Relaxed crystal structures

Er6Cu2Al (Immm), relaxed in r2SCAN:
{"group": "Immm", "cell": {"a": 9.199, "b": 9.634, "c": 9.992}, "sites": [["Er", "8l", 0, 0.3075, 0.2396], ["Er", "8m", 0.1941, 0, 0.1745], ["Er", "8n", 0.2809, 0.318, 0], ["Cu", "4g", 0, 0.1658, 0], ["Cu", "4i", 0, 0, 0.3797], ["Al", "2b", 0, 0.5, 0.5], ["Al", "2d", 0.5, 0, 0.5]]}

Hf3CuBe5 (P-62m), relaxed in r2SCAN:
{"group": "P-62m", "cell": {"a": 6.643, "c": 3.162}, "sites": [["Hf", "3f", 0.6623, 0, 0], ["Be", "3g", 0.3423, 0, 0.5], ["Be", "2d", "1/3", "2/3", 0.5], ["Cu", "1b", 0, 0, 0.5]]}

Zr3CuBe5 (P-62m), relaxed in r2SCAN:
{"group": "P-62m", "cell": {"a": 6.698, "c": 3.238}, "sites": [["Zr", "3f", 0.6629, 0, 0], ["Be", "3g", 0.3432, 0, 0.5], ["Be", "2d", "1/3", "2/3", 0.5], ["Cu", "1b", 0, 0, 0.5]]}

Zr3CuBe5 (P-62m), relaxed in MS2:
{"group": "P-62m", "cell": {"a": 6.67, "c": 3.221}, "sites": [["Zr", "3f", 0.664, 0, 0], ["Be", "3g", 0.3452, 0, 0.5], ["Be", "2d", "1/3", "2/3", 0.5], ["Cu", "1b", 0, 0, 0.5]]}

Er3Cu3AlSi2 (Cmc21), relaxed in r2SCAN:
{"group": "Cmc2_1", "cell": {"a": 12.581, "b": 7.22, "c": 7.214}, "sites": [["Er", "4a", 0, -0.0109, 0], ["Er", "8b", 0.3264, 0.0042, -0.003], ["Cu", "4a", 0, 0.672, 0.2976], ["Cu", "8b", 0.3317, 0.6654, 0.266], ["Al", "4a", 0, 0.3404, 0.2226], ["Si", "8b", 0.1644, 0.8311, 0.2385]]}

Th3Cu3Be2Si (P-62m), relaxed in r2SCAN:
{"group": "P-62m", "cell": {"a": 7.225, "c": 3.846}, "sites": [["Th", "3f", 0.6671, 0, 0], ["Cu", "3g", 0.3398, 0, 0.5], ["Be", "2d", "1/3", "2/3", 0.5], ["Si", "1b", 0, 0, 0.5]]}

Er6Cu6BeSi5 (P31m), relaxed in r2SCAN:
{"group": "P31m", "cell": {"a": 7.095, "c": 7.31}, "sites": [["Er", "3c", 0.6676, 0, 0.25], ["Er", "3c", 0.6688, 0, 0.758], ["Cu", "3c", 0.3266, 0, 0.0096], ["Be", "1a", 0, 0, 1.0004], ["Si", "2b", "1/3", "2/3", 0.9993], ["Si", "3c", 0.3324, 0, 0.4989], ["Cu", "1a", 0, 0, 0.5111], ["Cu", "2b", "1/3", "2/3", 0.5113]]}

Tb3Cu3AlSi2 (Cmc21), relaxed in r2SCAN:
{"group": "Cmc2_1", "cell": {"a": 12.652, "b": 7.255, "c": 7.441}, "sites": [["Tb", "4a", 0, -0.0112, 0], ["Tb", "8b", 0.3262, 0.0043, -0.0032], ["Cu", "4a", 0, 0.6726, 0.2913], ["Cu", "8b", 0.3317, 0.6655, 0.2596], ["Al", "4a", 0, 0.3404, 0.2245], ["Si", "8b", 0.1646, 0.8312, 0.2418]]}

Lu3Cu3AlSi2 (Cmc21), relaxed in r2SCAN:
{"group": "Cmc2_1", "cell": {"a": 12.511, "b": 7.189, "c": 7.033}, "sites": [["Lu", "4a", 0, -0.0096, 0], ["Lu", "8b", 0.3269, 0.0038, -0.0028], ["Cu", "4a", 0, 0.6718, 0.3], ["Cu", "8b", 0.3318, 0.6654, 0.2721], ["Al", "4a", 0, 0.3397, 0.2219], ["Si", "8b", 0.1645, 0.8309, 0.2346]]}

Hf3CuBe5 (Cmc21), relaxed in r2SCAN:
{"group": "Cmc2_1", "cell": {"a": 11.516, "b": 6.634, "c": 6.337}, "sites": [["Hf", "4a", 0, 0.002, 0], ["Hf", "8b", 0.3303, -0.0001, 0.0001], ["Be", "4a", 0, 0.6742, 0.2513], ["Be", "8b", 0.3298, 0.6632, 0.2611], ["Cu", "4a", 0, 0.3336, 0.2458], ["Be", "8b", 0.1671, 0.8339, 0.2398]]}

Hf3CuBe5 (P-62m), relaxed in r2SCAN:
{"group": "P-62m", "cell": {"a": 6.639, "c": 6.329}, "sites": [["Hf", "3f", 0.6618, 0, 0], ["Hf", "3g", 0.6619, 0, 0.5], ["Be", "6i", 0.3417, 0, 0.2345], ["Be", "4h", "1/3", "2/3", 0.2633], ["Cu", "2e", 0, 0, 0.2544]]}

Ho3Cu3AlSi2 (Cmc21), relaxed in r2SCAN:
{"group": "Cmc2_1", "cell": {"a": 12.605, "b": 7.231, "c": 7.283}, "sites": [["Ho", "4a", 0, -0.0111, 0], ["Ho", "8b", 0.3263, 0.0042, -0.0031], ["Cu", "4a", 0, 0.6721, 0.2958], ["Cu", "8b", 0.3317, 0.6654, 0.2637], ["Al", "4a", 0, 0.3405, 0.2231], ["Si", "8b", 0.1644, 0.8312, 0.2396]]}

Ho3Cu3AlSi2 (Amm2), relaxed in r2SCAN:
{"group": "Amm2", "cell": {"a": 4.232, "b": 11.481, "c": 6.585}, "sites": [["Ho", "2b", 0.5, 0, 0.585], ["Ho", "4e", 0.5, 0.2919, 0.6995], ["Al", "2a", 0, 0, 0.2086], ["Cu", "4d", 0, 0.1228, 0.8702], ["Cu", "2b", 0.5, 0, -0.0019], ["Si", "4d", 0, 0.3322, -0.0033]]}

Ho3Cu3AlSi2 (Pnma), relaxed in r2SCAN:
{"group": "Pnma", "cell": {"a": 6.975, "b": 12.801, "c": 7.229}, "sites": [["Ho", "4c", -0.0076, 0.25, 0.7107], ["Ho", "8d", -0.0053, 0.5777, 0.7098], ["Cu", "4c", 0.1931, 0.25, 0.0752], ["Cu", "8d", 0.191, 0.582, 0.0789], ["Al", "4c", 0.2993, 0.25, 0.403], ["Si", "8d", 0.2954, 0.5855, 0.4099]]}

Ho3Cu3AlSi2 (P-62m), relaxed in r2SCAN:
{"group": "P-62m", "cell": {"a": 6.744, "c": 4.113}, "sites": [["Ho", "3g", 0.5664, 0, 0.5], ["Cu", "3f", 0.2438, 0, 0], ["Al", "1b", 0, 0, 0.5], ["Si", "2c", "1/3", "2/3", 0]]}
